Relaxed structures: amorphous SiO2/HfO2 with an oxide layer of 75% Sr and 25% Yb

Each slab has the added oxide between SiO2 below and HfO2 above. Learned potentials melted, quenched and relaxed it. DFT then relaxed only its middle, for up to 12 steps.

A slab (Hf24O105Si24Sr6Yb2), relaxed in r2SCAN:
161
Lattice="10.5 0 0 0 10.5 0 0 0 29" pbc="T T F"
O 8.34 2.939 5.052
O 9.342 5.638 5.291
O 2.795 9.296 5.482
O 4.373 0.968 5.64
O 0.444 3.66 5.65
O 0.24 7.899 5.615
Si 9.357 4.074 5.738
O 2.63 5.498 5.756
O 7.881 7.636 6.012
O 5.598 9.187 6.062
O 5.832 3.13 6.18
Si 9.432 7.019 6.159
Si 4.148 9.952 6.187
O 2.979 3.093 6.257
O 5.072 6.774 6.349
Si 1.805 4.212 6.382
Si 1.552 8.604 6.355
Si 4.413 2.364 6.488
Si 7.42 2.819 6.46
Si 6.339 7.835 6.626
Si 3.541 6.37 6.804
O 8.438 3.956 7.136
O 2.469 7.542 7.219
O 0.802 9.751 7.218
O 7.462 1.465 7.393
O 9.897 6.681 7.699
O 1.189 4.68 7.838
O 3.784 10.035 7.78
O 4.423 2.023 8.076
O 3.766 5.393 8.079
O 6.7 7.83 8.204
O 9.77 1.144 8.444
Si 0.62 0.262 8.457
O 1.883 1.278 8.458
Si 3.447 0.871 8.641
Si 0.252 5.694 8.699
Si 8.202 1.289 8.848
Si 3.277 5.894 9.555
O 1.626 6.259 9.584
Si 6.013 7.585 9.727
O 4.513 6.936 9.763
O 8.273 2.59 9.855
O 9.689 5.316 9.865
O 0.637 10.13 9.975
O 3.844 0.345 10.088
O 7.753 0.3 10.078
O 7.156 6.578 10.318
O 5.644 8.927 10.625
O 3.359 4.75 10.689
Si 8.486 5.864 10.92
Si 8.252 1.534 11.142
Si 4.255 9.671 11.14
O 3.062 8.588 11.404
Si 0.635 0.293 11.485
O 9.709 1.098 11.734
O 1.825 1.382 11.725
O 5.737 4.413 11.659
O 8.228 4.555 11.836
O 9.19 6.958 11.846
O 3.992 2.612 12.035
Sr 1.224 4.699 11.995
Si 4.191 4.208 12.054
O 7.285 2.154 12.249
O 4.252 0.079 12.495
Si 6.961 3.77 12.525
O 1.123 7.143 12.522
O 0.922 9.664 12.588
Si 3.211 1.364 12.706
Si 2.063 8.463 12.732
Si 10.101 6.897 13.214
O 3.442 4.861 13.3
O 10.355 5.389 13.795
O 6.612 3.95 14.038
O 2.848 8.456 14.099
O 2.789 1.523 14.216
O 9.561 7.821 14.366
Sr 10.201 3.216 15.246
Sr 4.268 6.82 15.428
O 8.192 2.045 15.516
Sr 7.077 10.468 15.727
Sr 3.489 3.187 15.886
Sr 2.268 10.065 15.949
Hf 7.079 3.577 16.006
O 8.517 4.876 16.07
Yb 10.059 6.511 16.067
O 5.593 8.554 16.302
O 5.454 1.756 16.401
O 5.352 4.817 16.412
O 0.89 1.561 16.507
O 0.883 4.909 16.703
O 0.912 8.115 16.653
O 6.74 3.298 18.129
O 4.203 6.775 18.143
O 6.684 10.335 18.14
O 9.395 3.176 18.211
O 6.788 6.717 18.184
O 4.142 10.205 18.182
O 9.317 10.283 18.158
Hf 0.063 1.427 18.261
O 4.131 3.277 18.277
O 9.676 6.593 18.289
Hf 5.627 8.499 18.26
Hf 5.441 1.499 18.381
Hf 5.596 5.079 18.435
Yb 0.238 8.637 18.543
Hf 0.235 4.699 18.575
O 1.426 0.066 18.813
O 1.284 2.879 19.089
O 1.896 5.245 19.565
Hf 8.175 6.751 19.749
Hf 8.083 3.211 19.799
Hf 3.138 6.783 19.839
O 1.903 8.287 19.774
O 7.043 8.507 19.834
Hf 3.034 10.068 19.82
Hf 8.062 10.28 19.772
O 6.874 1.537 19.95
Hf 2.994 3.399 19.857
O 7.04 4.987 19.966
O 3.976 1.486 20.183
O 4.388 8.486 20.244
O 9.462 1.462 20.252
O 9.542 4.906 20.279
O 4.351 5.015 20.252
O 9.462 8.48 20.3
O 3.098 3.23 21.921
O 8.35 3.229 21.911
O 3.1 6.729 21.922
O 8.351 6.729 21.911
O 3.098 10.231 21.922
O 8.349 10.231 21.912
O 0.377 3.227 22.111
O 5.624 3.225 22.116
O 0.378 6.727 22.11
O 5.625 6.724 22.115
O 0.376 10.225 22.113
O 5.624 10.225 22.116
Hf 4.511 1.476 22.408
Hf 9.764 1.476 22.396
Hf 4.511 4.975 22.408
Hf 9.763 4.976 22.396
Hf 4.513 8.475 22.407
Hf 9.764 8.475 22.396
Hf 1.846 3.225 23.504
Hf 7.1 3.224 23.498
Hf 1.846 6.725 23.503
Hf 7.1 6.724 23.497
Hf 1.847 10.224 23.504
Hf 7.1 10.224 23.498
O 0.7 1.475 23.924
O 3.141 1.479 23.881
O 5.954 1.474 23.929
O 8.393 1.478 23.868
O 0.699 4.976 23.925
O 3.141 4.976 23.879
O 5.953 4.975 23.929
O 8.393 4.977 23.866
O 0.699 8.474 23.926
O 3.141 8.478 23.878
O 5.953 8.474 23.929
O 8.393 8.477 23.866

A slab (Hf24O105Si24Sr6Yb2), relaxed in r2SCAN:
161
Lattice="10.5 0 0 0 10.5 0 0 0 29" pbc="T T F"
O 6.88 1.986 5.284
O 9.453 3.037 5.273
O 0.9 5.006 5.377
O 8.8 5.603 5.498
O 7.811 8.13 5.519
O 8.746 0.333 5.657
O 3.539 5.602 5.675
O 6.226 5.941 5.777
O 4.389 0.881 5.936
Si 8.409 1.913 5.86
Si 9.922 4.499 5.894
O 1.839 7.519 5.888
O 4.967 3.49 5.983
Si 2.026 5.938 6.141
Si 7.684 6.596 6.12
Si 5.539 1.998 6.207
O 10.185 8.838 6.206
O 2.057 10.131 6.188
Si 4.941 5.082 6.293
Si 8.664 9.329 6.267
Si 1.22 8.806 6.63
Si 3.386 0.126 6.978
O 8.416 2.32 7.431
O 10.035 4.465 7.522
O 1.813 5.718 7.742
O 7.998 6.759 7.735
O 3.985 9.291 7.663
O 5.978 1.661 7.752
O 8.048 9.364 7.787
O 4.933 5.23 7.897
O 3.024 1.074 8.221
O 1.68 3.224 8.32
O 1.264 8.725 8.252
Si 0.859 4.606 8.436
O 5.887 7.891 8.446
Si 7.259 2.281 8.546
Si 7.469 8.053 8.587
Si 4.512 8.521 8.965
Si 2.786 2.374 9.129
O 6.759 3.695 9.139
Si 5.281 4.374 9.22
O 4.153 3.215 9.395
O 3.631 7.258 9.473
O 10.27 10.461 9.546
Si 0.643 9.088 9.687
O 7.918 1.388 9.754
O 0.56 4.993 9.97
O 7.67 8.195 10.162
O 4.619 9.534 10.236
O 5.342 5.438 10.446
Si 9.211 0.746 10.512
O 2.128 1.981 10.532
O 10.182 7.997 10.49
Si 4.085 6.416 10.786
O 1.751 8.974 10.915
O 2.944 5.343 11.147
O 10.052 1.896 11.279
Si 1.366 5.125 11.366
O 8.647 10.195 11.65
Si 7.763 8.782 11.655
Si 1.103 2.161 11.775
Si 0.675 8.04 11.836
Si 4.749 9.142 11.815
O 4.429 7.524 11.935
O 6.324 9.426 12.144
O 1.151 3.777 12.233
O 0.936 6.444 12.188
O 8.102 7.722 12.784
O 3.944 10.041 12.873
O 1.591 1.332 13.003
O 0.438 8.659 13.25
Sr 7.364 0.491 14.089
O 5.056 1.722 14.114
Si 4.37 0.267 14.304
Sr 2.412 2.896 14.641
Sr 1.252 6.839 14.81
Hf 7.794 7.325 14.774
Sr 0.771 10.411 14.794
O 3.213 5.111 14.982
O 6.142 6.142 15.001
O 5.45 9.754 15.039
O 9.378 6.278 15.078
O 0.061 2.251 15.185
O 8.436 9.246 15.185
O 3.147 0.303 15.395
Sr 6.362 3.624 15.393
O 3.265 7.882 15.695
Hf 4.383 6.292 15.996
O 7.628 1.53 16.34
O 8.474 4.18 16.409
O 0.405 8.71 16.548
Hf 9.461 2.438 16.713
Hf 4.239 9.372 16.756
O 7.882 7.359 16.869
Hf 9.328 5.857 17.111
Hf 9.057 9.156 17.089
O 0.905 6.106 17.192
O 10.14 0.563 17.488
O 5.208 7.737 17.46
O 5.857 3.21 17.639
O 4.008 5.306 17.737
O 5.02 0.412 17.765
O 0.123 3.781 17.867
Hf 6.636 1.407 18.227
Hf 1.897 4.922 18.541
O 9.537 7.716 18.545
Yb 1.186 8.033 18.473
O 3.155 9.058 18.492
O 8.012 10.09 18.692
O 8.469 2.246 18.93
O 3.031 3.305 19.027
O 8.365 5.377 18.973
Hf 4.898 3.972 19.182
Hf 4.425 7.467 19.334
O 2.587 6.611 19.386
Hf 9.721 0.526 19.485
Sr 3.113 0.848 19.544
Hf 9.522 3.876 19.584
Yb 7.699 7.389 19.573
O 5.677 2.187 19.933
O 5.67 5.817 19.892
O 0.529 9.543 19.892
O 0.349 2.128 20.01
O 0.501 5.275 19.956
O 5.858 8.723 19.985
O 4.367 0.403 21.597
O 9.616 0.401 21.593
O 4.366 3.901 21.598
O 9.615 3.896 21.589
O 4.366 7.401 21.596
O 9.613 7.399 21.589
O 1.646 0.4 21.788
O 6.896 0.405 21.791
O 1.646 3.902 21.785
O 6.894 3.903 21.791
O 1.645 7.4 21.789
O 6.895 7.404 21.797
Hf 0.531 2.15 22.07
Hf 5.78 2.154 22.08
Hf 0.533 5.649 22.071
Hf 5.783 5.653 22.081
Hf 0.533 9.15 22.073
Hf 5.784 9.155 22.079
Hf 3.119 0.4 23.18
Hf 8.37 0.403 23.18
Hf 3.116 3.9 23.18
Hf 8.371 3.901 23.178
Hf 3.119 7.4 23.181
Hf 8.373 7.401 23.181
O 9.668 2.151 23.549
O 9.669 5.649 23.546
O 9.669 9.146 23.549
O 1.974 2.153 23.596
O 4.416 2.151 23.557
O 7.225 2.154 23.605
O 1.974 5.65 23.602
O 4.417 5.652 23.556
O 7.227 5.652 23.607
O 1.974 9.152 23.603
O 4.417 9.15 23.553
O 7.227 9.157 23.607

A slab (Hf24O105Si24Sr6Yb2), relaxed in r2SCAN:
161
Lattice="10.5 0 0 0 10.5 0 0 0 30" pbc="T T F"
O 8.882 0.385 5.419
O 0.942 1.291 5.512
O 3.593 0.827 5.646
O 0.524 9.231 5.641
O 6.196 0.616 5.731
O 0.556 6.672 5.873
Si 10.387 0.167 5.998
O 7.774 2.646 6.211
O 2.601 3.229 6.154
Si 7.65 1.052 6.264
Si 2.325 1.642 6.255
O 9.667 4.363 6.37
O 2.803 8.039 6.378
Si 1.197 8.036 6.494
Si 4.857 0.524 6.629
O 7.023 5.058 6.634
O 5.389 7.23 6.561
Si 0.125 5.529 6.939
Si 8.195 3.984 6.991
O 4.294 5.002 6.965
Si 5.708 5.776 7.222
Si 4.173 8.086 7.238
O 4.696 9.592 7.33
Si 2.924 4.26 7.369
O 10.269 0.291 7.609
O 1.544 5.079 7.599
O 7.701 0.554 7.816
O 2.305 1.253 7.858
O 4.858 1.587 7.887
O 9.619 6.216 8.033
O 0.794 8.129 8.091
O 8.791 8.791 8.513
Si 8.999 10.402 8.519
O 8.339 3.732 8.587
O 3.883 7.493 8.732
Si 3.509 1.893 8.764
O 3.242 3.494 8.774
O 5.988 5.991 8.81
Si 9.894 7.629 8.77
Si 5.159 7.079 9.708
O 9.308 0.359 10.027
O 5.959 8.453 10.004
O 3.699 1.254 10.2
Si 7.89 3.91 10.162
O 10.264 7.35 10.3
O 6.291 3.943 10.486
O 6.835 0.308 10.577
O 8.768 5.103 10.73
Sr 1.774 8.501 10.868
O 8.37 2.556 10.962
O 1.127 2.788 11.024
Yb 0.431 4.759 10.96
Si 8.234 0.977 11.069
O 4.668 6.651 11.16
Si 6.109 9.514 11.211
O 2.201 5.894 11.27
Si 4.202 1.172 11.742
O 1.016 0.085 11.778
O 4.712 10.09 11.871
Si 1.321 1.653 12.126
Si 5.774 3.715 12.053
Si 3.586 5.793 12.067
O 5.455 2.095 12.18
O 4.277 4.351 12.207
O 7.045 8.828 12.365
O 8.342 0.612 12.657
O 2.935 1.533 12.651
O 10.367 4.499 12.9
Sr 8.388 6.334 12.856
O 6.889 4.261 13.039
O 2.059 8.759 13.338
O 9.47 8.889 13.443
Si 8.061 9.652 13.418
O 0.429 1.704 13.504
O 3.455 6.524 13.515
O 0.793 6.635 13.91
Hf 0.672 10.201 13.923
Sr 8.661 2.907 14.227
Si 2.212 7.379 14.171
Si 0.291 5.113 14.358
O 7.263 9.844 14.795
O 9.311 5.393 15.001
O 1.326 4.429 15.319
O 1.999 0.183 15.376
Sr 4.488 0.19 15.383
O 9.979 10.38 15.579
O 2.307 7.652 15.74
O 7.777 1.84 16.152
O 4.967 2.328 16.183
Hf 8.16 10.415 16.616
Sr 3.167 3.946 16.848
Sr 10.3 6.916 16.756
Hf 0.918 0.418 17.037
O 4.388 6.166 17.262
O 4.39 9.22 17.285
Hf 6.333 2.463 17.547
O 8.58 8.562 17.533
Hf 3.17 7.613 17.593
O 1.721 2.039 17.842
O 6.5 0.368 17.916
O 9.536 0.764 17.918
O 7.497 4.245 17.968
O 1.754 6.19 18.131
O 1.494 9.321 18.058
O 5.03 3.553 18.581
Yb 5.708 5.505 18.755
O 6.372 7.702 18.811
Hf 5.401 9.354 18.999
O 9.693 6.168 19.131
Hf 8.376 7.792 19.443
Hf 8.661 4.28 19.6
O 3.665 8.055 19.589
Hf 8.93 0.57 19.83
Hf 1.744 2.354 19.824
O 0.141 3.801 19.8
Hf 1.192 5.714 19.921
O 9.79 9.216 19.86
O 2.993 0.637 19.971
O 7.752 2.367 19.963
O 2.711 4.184 19.974
O 7.413 5.833 20.125
Hf 1.329 9.456 20.1
O 7.311 9.668 20.071
O 0.376 0.911 20.324
O 1.159 7.575 20.541
O 4.953 5.902 21.03
O 4.998 9.481 21.125
O 4.965 2.439 21.244
Hf 3.923 4.173 21.746
O 8.386 4.177 21.695
Hf 3.917 7.655 21.703
O 8.325 7.712 21.663
Hf 3.962 0.729 21.798
O 8.35 0.679 21.788
O 2.517 2.425 21.828
O 2.553 5.92 21.814
O 2.557 9.426 21.842
Hf 6.88 2.441 22.067
Hf 6.879 5.944 22.067
Hf 6.88 9.442 22.07
O 5.989 0.692 22.692
O 10.465 2.432 22.724
O 5.991 4.192 22.685
O 10.464 5.937 22.726
O 5.989 7.692 22.694
O 10.463 9.436 22.735
Hf 9.401 0.69 23.44
Hf 9.403 4.19 23.427
Hf 9.402 7.69 23.436
O 3.042 0.688 23.613
O 3.044 4.192 23.612
O 3.046 7.69 23.623
Hf 1.715 2.437 23.66
Hf 1.716 5.938 23.662
Hf 1.716 9.436 23.665
O 8.187 2.439 23.786
O 8.185 5.934 23.782
O 8.185 9.436 23.793
O 0.676 0.69 24.509
O 0.676 4.185 24.5
O 0.675 7.684 24.507

A slab (Hf24O105Si24Sr6Yb2), relaxed in r2SCAN:
161
Lattice="10.5 0 0 0 10.5 0 0 0 29" pbc="T T F"
O 8.595 2.858 5.355
O 0.786 3.398 5.531
O 10.207 0.818 5.62
O 5.875 2.416 5.676
O 2.65 5.409 5.694
O 3.262 2.797 5.83
O 3.583 8.041 5.903
O 1.741 9.798 5.896
Si 10.053 2.413 5.957
O 4.184 0.282 6.115
Si 2.167 3.931 6.235
Si 7.246 3.088 6.256
O 9.866 8.601 6.314
Si 4.482 1.883 6.361
Si 0.245 10.005 6.43
O 7.181 4.684 6.539
O 5.073 6.066 6.467
Si 3.532 6.531 6.507
O 7.477 7.368 6.505
Si 3.209 9.513 6.491
Si 6.567 6.095 7.042
Si 8.673 8.107 7.338
O 10.048 2.59 7.568
O 7.49 2.323 7.665
O 4.572 2.184 7.95
O 2.063 4.099 7.869
O 2.935 6.519 8.028
O 0.291 10.341 8.02
O 3.147 9.309 8.093
O 8.343 9.506 8.132
Si 8.811 2.454 8.588
O 8.938 7.068 8.607
O 6.499 6.269 8.663
Si 2.335 5.307 8.94
Si 9.527 10.202 9.03
Si 4.006 1.819 9.446
O 4.509 0.262 9.637
O 9.053 1.145 9.553
O 9.267 3.659 9.586
O 0.954 5.892 9.677
Si 7.734 6.638 9.656
Si 3.455 9.544 9.68
O 2.51 2.158 9.809
O 3.333 4.949 10.104
O 10.024 9.293 10.224
O 4.026 8.244 10.492
O 7.255 2.792 10.62
O 4.855 2.458 10.732
O 7.844 5.423 10.743
O 7.738 7.917 10.672
O 2.256 10.069 10.696
Si 8.378 3.915 10.931
Sr 0.525 2.125 10.966
Si 0.869 6.122 11.282
Si 9.182 8.406 11.273
Si 6.172 2.017 11.513
O 10.095 7.139 11.67
O 6.545 0.456 11.771
O 2.105 6.982 11.89
Si 3.554 7.706 11.97
Sr 3.187 3.82 12.065
O 0.791 4.738 12.093
O 9.088 3.493 12.271
Si 2.381 10.433 12.318
O 8.808 9.541 12.376
O 0.835 0.195 12.779
O 3.172 1.257 12.788
O 4.59 6.856 12.832
O 3.155 9.066 12.919
Si 7.409 10.171 12.905
O 6.158 2.716 13.01
O 6.69 8.9 13.569
O 7.868 0.897 13.961
Sr 5.88 5.144 13.953
Yb 9.892 4.46 14.112
O 8.979 6.408 14.328
Si 7.079 2.308 14.372
O 3.66 4.178 14.514
Yb 10.4 0.477 14.673
O 8.04 3.502 14.773
O 1.212 5.212 14.826
Sr 0.833 7.584 14.774
Hf 7.899 7.989 14.97
Sr 4.575 8.32 15.05
O 9.417 9.158 15.076
Sr 3.354 1.773 15.196
O 0.68 2.421 15.293
O 5.954 2.193 15.529
Si 2.672 5.056 15.492
O 1.592 9.885 15.497
O 6.484 6.586 15.721
O 3.182 6.565 15.766
O 6.784 9.297 16.112
O 2.459 4.096 16.873
O 10.15 0.826 17.216
O 10.097 4.303 17.18
Hf 0.873 2.785 17.294
O 4.952 4.469 17.315
O 0.144 8.095 17.317
O 4.837 0.879 17.401
O 2.211 1.143 17.392
Hf 1.109 9.855 17.422
Hf 6.037 2.704 17.548
Hf 6.239 6.06 17.641
O 5.212 7.956 17.64
Hf 6.295 9.884 17.865
O 7.351 1.28 18.107
O 7.315 4.157 18.128
O 8.102 6.562 18.21
O 2.663 9.481 18.645
Hf 3.503 4.476 18.837
Hf 9.145 4.633 18.803
O 8.023 9.432 18.791
Hf 9.086 0.781 18.928
Hf 3.532 1.017 18.936
O 2.642 6.241 18.853
Hf 9.453 7.898 18.867
Hf 3.771 7.821 19.012
O 2.374 2.838 19.117
O 10.006 2.666 19.241
O 4.968 2.65 19.312
O 5.155 6.122 19.421
O 10.469 9.767 19.392
O 10.3 6.167 19.483
O 5.03 9.765 19.489
O 3.884 0.936 21.043
O 9.134 0.942 21.037
O 3.88 4.439 21.041
O 9.129 4.441 21.038
O 3.883 7.939 21.044
O 9.132 7.933 21.041
O 1.16 0.934 21.239
O 6.412 0.936 21.23
O 1.158 4.436 21.244
O 6.407 4.436 21.231
O 1.159 7.93 21.242
O 6.409 7.936 21.232
Hf 0.045 2.685 21.525
Hf 5.294 2.685 21.522
Hf 0.043 6.183 21.531
Hf 5.293 6.186 21.521
Hf 0.047 9.683 21.524
Hf 5.293 9.686 21.525
Hf 2.631 0.933 22.628
Hf 7.881 0.936 22.62
Hf 2.632 4.433 22.63
Hf 7.878 4.435 22.622
Hf 2.631 7.932 22.631
Hf 7.878 7.934 22.623
O 3.924 2.685 22.995
O 6.731 2.685 23.048
O 9.172 2.688 22.993
O 3.927 6.186 22.997
O 6.731 6.186 23.046
O 9.172 6.185 23.002
O 3.924 9.688 23
O 6.732 9.686 23.049
O 9.172 9.688 22.991
O 1.482 2.684 23.055
O 1.484 6.183 23.061
O 1.482 9.682 23.054

A slab (Hf24O105Si24Sr6Yb2), relaxed in r2SCAN:
161
Lattice="10.5 0 0 0 10.5 0 0 0 29" pbc="T T F"
O 8.186 3.61 5.242
O 2.804 2.815 5.261
O 5.684 2.677 5.408
O 4.209 0.537 5.471
O 9.304 6.249 5.498
O 7.726 0.898 5.626
O 0.268 4.088 5.582
O 0.856 7.983 5.683
Si 4.201 2.12 5.833
Si 7.235 2.443 5.916
Si 9.264 4.665 5.915
O 8.827 8.846 5.925
O 6.186 9.282 5.904
O 3.549 8.567 5.991
Si 1.425 3.113 6.152
Si 9.853 7.605 6.234
Si 4.667 9.713 6.292
Si 7.643 9.903 6.317
O 0.707 1.694 6.546
Si 2.077 8.446 6.667
O 1.689 9.894 7.271
O 4.124 2.274 7.439
O 7.365 2.613 7.539
O 1.978 3.761 7.537
O 8.797 4.752 7.47
Si 0.971 0.713 7.829
O 2.145 7.383 7.899
O 10.065 7.369 7.861
O 4.688 10.034 7.881
O 7.71 10.076 7.928
Si 2.926 2.761 8.406
Si 7.881 3.848 8.456
O 10.11 0.345 8.592
O 1.993 1.491 8.836
Si 6.166 10.349 8.802
Si 0.854 7.152 8.864
O 6.557 4.597 8.987
O 6.021 1.207 9.576
O 8.785 3.411 9.732
O 3.514 3.514 9.705
O 0.915 5.852 9.754
O 7.201 6.934 9.798
O 0.766 8.551 9.782
Si 10.158 9.803 9.896
O 6.143 9.212 10.046
Si 6.532 5.56 10.268
O 8.77 9.105 10.299
Si 7.375 8.321 10.667
O 4.961 5.619 10.797
O 0.222 0.278 11.067
Si 3.88 4.31 11.065
Si 8.801 3.855 11.283
Si 0.956 5.558 11.377
O 7.496 4.886 11.454
O 2.506 5.054 11.579
Sr 3.02 7.898 11.624
O 10.206 4.575 11.657
Sr 5.234 1.135 11.817
O 4.572 3.462 12.197
O 0.849 6.897 12.219
O 7.331 7.901 12.192
O 8.648 2.617 12.288
Si 0.818 0.164 12.558
O 2.274 9.932 12.63
O 10.196 9.849 13.443
O 1.252 1.457 13.462
Sr 9.351 7.44 13.466
O 6.629 1.563 13.627
Sr 5.768 5.524 13.566
O 4.37 7.568 13.564
Si 7.936 2.43 13.75
O 4.528 10.285 14.115
O 7.541 3.925 14.297
Si 4.291 8.738 14.639
Hf 2.575 0.505 14.652
O 8.909 1.853 14.925
O 10.165 4.846 14.897
O 2.759 9.02 15.197
O 7.657 9.736 15.173
Hf 9.472 10.406 15.242
O 7.541 6.328 15.325
O 2.217 3.852 15.412
O 3.803 1.922 15.49
O 4.888 4.52 15.677
O 9.752 8.455 15.829
Sr 6.061 0.843 15.857
Si 0.854 4.508 15.923
Hf 8.405 4.678 15.887
Si 3.705 3.468 15.968
O 5.275 8.473 15.953
O 0.952 0.547 16.111
Yb 7.751 8.088 16.477
O 1.217 5.869 16.719
Sr 1.312 8.374 16.916
O 0.082 3.638 17.18
O 7.462 3.734 17.425
O 9.032 0.277 17.473
O 3.835 3.504 17.629
O 8.957 6.25 17.701
O 3.702 10.098 17.748
Yb 5.446 5.128 17.848
O 3.881 6.779 17.83
Hf 0.267 1.226 17.92
Hf 4.95 8.558 17.944
O 6.659 9.623 18.085
O 6.471 7.064 18.189
Hf 0.235 5.465 18.458
O 0.995 10.081 18.762
O 1.838 1.892 18.953
O 1.076 7.168 19.04
Hf 8.065 10.437 19.247
Hf 2.816 0.019 19.432
O 6.883 1.57 19.428
Hf 7.882 3.207 19.408
Hf 3.146 3.25 19.487
O 1.774 4.748 19.494
Hf 2.878 6.581 19.528
Hf 7.96 6.58 19.46
O 6.792 4.889 19.628
O 9.465 1.651 19.692
O 8.704 8.497 19.772
O 4.236 5.019 19.899
O 9.369 4.977 19.927
O 3.891 8.523 19.866
O 4.099 1.522 20.004
O 2.911 3.26 21.564
O 8.162 3.268 21.567
O 2.916 6.765 21.563
O 8.164 6.764 21.569
O 2.914 10.271 21.567
O 8.166 10.264 21.568
O 0.19 3.265 21.763
O 5.44 3.263 21.761
O 0.192 6.763 21.757
O 5.442 6.765 21.764
O 0.192 10.264 21.765
O 5.444 10.265 21.758
Hf 4.329 5.014 22.047
Hf 4.33 8.516 22.049
Hf 4.325 1.513 22.051
Hf 9.578 1.514 22.051
Hf 9.576 5.014 22.052
Hf 9.578 8.513 22.052
Hf 1.664 6.762 23.146
Hf 1.663 3.263 23.151
Hf 6.911 3.263 23.151
Hf 6.915 6.763 23.154
Hf 1.664 10.264 23.153
Hf 6.913 10.264 23.151
O 2.957 1.516 23.527
O 8.205 1.516 23.522
O 2.958 5.013 23.517
O 8.207 5.016 23.526
O 2.958 8.516 23.519
O 8.208 8.514 23.524
O 0.515 1.515 23.579
O 5.764 1.513 23.577
O 0.517 5.017 23.576
O 5.766 5.014 23.576
O 0.517 8.511 23.577
O 5.767 8.518 23.579

A slab (Hf24O105Si24Sr6Yb2), relaxed in r2SCAN:
161
Lattice="10.5 0 0 0 10.5 0 0 0 29" pbc="T T F"
O 7.322 1.73 5.21
O 6.641 9.567 5.29
O 9.236 10.458 5.318
O 0.609 8.67 5.435
O 7.77 4.581 5.527
O 7.495 7.1 5.476
O 1.306 0.767 5.678
O 10.034 6.24 5.741
Si 7.697 0.242 5.762
O 2.22 6.694 5.935
O 4.83 7.526 5.877
Si 6.352 8.117 6.021
Si 0.179 10.134 5.973
O 3.028 2.708 6.149
Si 7.357 3.101 6.116
Si 8.454 5.959 6.118
O 4.219 4.967 6.238
Si 0.727 7.261 6.235
Si 3.73 6.478 6.502
O 5.844 3.1 6.734
Si 1.938 1.7 6.85
Si 4.263 3.494 6.904
O 8.655 2.882 7.045
O 7.672 0.173 7.396
O 6.643 8.289 7.604
O 0.143 10.117 7.603
O 0.671 2.4 7.651
O 8.443 6.073 7.751
O 0.541 7.594 7.836
O 2.887 0.908 7.937
O 3.634 6.554 8.099
Si 9.725 2.888 8.232
Si 7.491 9.409 8.405
O 3.903 3.24 8.497
Si 0.024 8.908 8.684
O 10.012 4.357 8.867
O 8.92 8.866 8.975
Si 3.454 1.837 9.179
Si 8.727 5.335 9.174
O 9.231 2.005 9.509
O 7.326 4.513 9.526
O 6.523 9.648 9.637
Si 3.644 6.367 9.677
O 4.648 1.005 9.849
O 0.97 9.13 9.947
O 2.622 5.172 10.018
O 5.14 5.945 10.13
O 2.44 2.425 10.329
O 3.197 7.718 10.449
Si 5.947 0.319 10.52
O 8.962 6.273 10.486
Si 6.173 4.817 10.627
O 7.097 1.349 10.848
Si 8.686 1.679 11.033
Si 2.208 3.947 10.96
O 5.39 3.484 11.131
Si 1.97 8.574 11.107
O 0.778 4.101 11.578
O 9.587 0.525 11.688
O 2.683 9.947 11.749
O 5.409 10.086 11.873
O 6.918 5.451 11.956
Si 8.312 6.427 12.002
O 8.658 2.886 12.131
O 1.135 7.796 12.203
O 3.194 4.028 12.336
O 7.948 7.92 12.415
Si 4.562 3.149 12.514
Si 3.99 10.492 12.524
O 3.954 1.608 12.679
Sr 0.628 2.077 12.846
O 9.062 5.678 13.233
Sr 9.859 9.237 13.257
Sr 1.082 5.664 13.397
Yb 7.713 3.945 13.635
O 5.522 3.429 13.75
O 4.144 9.781 13.982
Sr 6.405 8.217 14.245
O 0.37 3.711 14.619
O 1.612 9.215 14.571
O 10.373 0.754 14.786
O 3.889 7.394 14.942
Si 3.147 8.814 14.9
O 7.701 2.718 15.376
O 6.409 5.778 15.569
O 8.281 7.695 15.689
O 7.896 10.242 15.65
O 2.524 1.953 15.78
O 2.891 4.922 15.798
Sr 5.083 2.156 15.943
Hf 1.402 0.3 16.069
Hf 8.916 1.398 16.066
Hf 1.426 3.609 16.218
O 3.168 9.589 16.333
Hf 4.568 5.854 16.4
Hf 8.194 5.993 16.715
O 9.582 4.611 16.92
O 0.183 1.873 17.125
O 0.03 9.758 17.142
Hf 8.634 9.045 17.168
O 5.053 4.18 17.504
O 5.045 0.358 17.739
O 4.743 7.479 17.667
O 9.572 7.291 17.797
O 8.552 0.602 18.09
O 1.348 4.056 18.202
Hf 3.601 9.468 18.275
O 2.081 0.402 18.424
O 7.159 5.976 18.395
O 2.199 8.018 18.625
O 7.277 8.852 18.623
O 7.943 3.357 18.846
Hf 9.91 4.003 18.824
Hf 0.067 0.519 18.877
Yb 6.51 0.419 19.192
Hf 6.159 4.06 19.217
Hf 0.469 7.5 19.241
Hf 5.996 7.421 19.264
Sr 2.656 2.738 19.598
O 5.215 2.335 19.784
O 10.424 2.264 19.819
O 10.238 5.686 19.841
O 4.961 9.202 19.818
O 10.21 9.254 19.809
O 5.094 5.697 19.894
O 6.364 7.482 21.45
O 1.116 0.482 21.462
O 6.365 0.483 21.452
O 1.114 3.981 21.459
O 6.363 3.986 21.452
O 1.116 7.486 21.458
O 3.837 0.486 21.645
O 3.834 3.983 21.644
O 9.087 7.487 21.646
O 9.09 0.483 21.652
O 9.088 3.985 21.652
O 3.838 7.484 21.652
Hf 4.953 2.235 21.931
Hf 10.205 2.235 21.944
Hf 4.951 5.733 21.933
Hf 10.201 5.737 21.937
Hf 4.954 9.236 21.931
Hf 10.206 9.234 21.942
Hf 2.372 0.483 23.043
Hf 7.617 0.482 23.038
Hf 2.367 3.982 23.041
Hf 7.615 3.983 23.038
Hf 2.367 7.483 23.042
Hf 7.614 7.483 23.037
O 1.073 2.235 23.419
O 6.321 2.236 23.405
O 1.07 5.738 23.41
O 6.317 5.734 23.409
O 1.075 9.233 23.417
O 6.322 9.235 23.406
O 3.517 2.234 23.461
O 8.762 2.233 23.465
O 3.512 5.73 23.462
O 8.76 5.736 23.461
O 3.518 9.237 23.461
O 8.764 9.232 23.465
